Relaxed structures: bilayer InGeTe3

The layers stand free in vacuum.

One layer alone (2 Ge, 2 In and 6 Te atoms), relaxed in r2SCAN+rVV10:
10
Lattice="7.1388 0 0 -3.5694 6.1824 0 0 0 25.92" pbc="T T F"
Te 4.657 0 14.677
Te 1.241 2.149 14.677
Te -2.329 4.033 14.677
Ge 0 0 15.37
In 3.569 2.061 16.575
In 0 4.122 16.575
Ge 0 0 17.778
Te 2.481 0 18.473
Te -1.24 2.148 18.473
Te 2.329 4.034 18.473
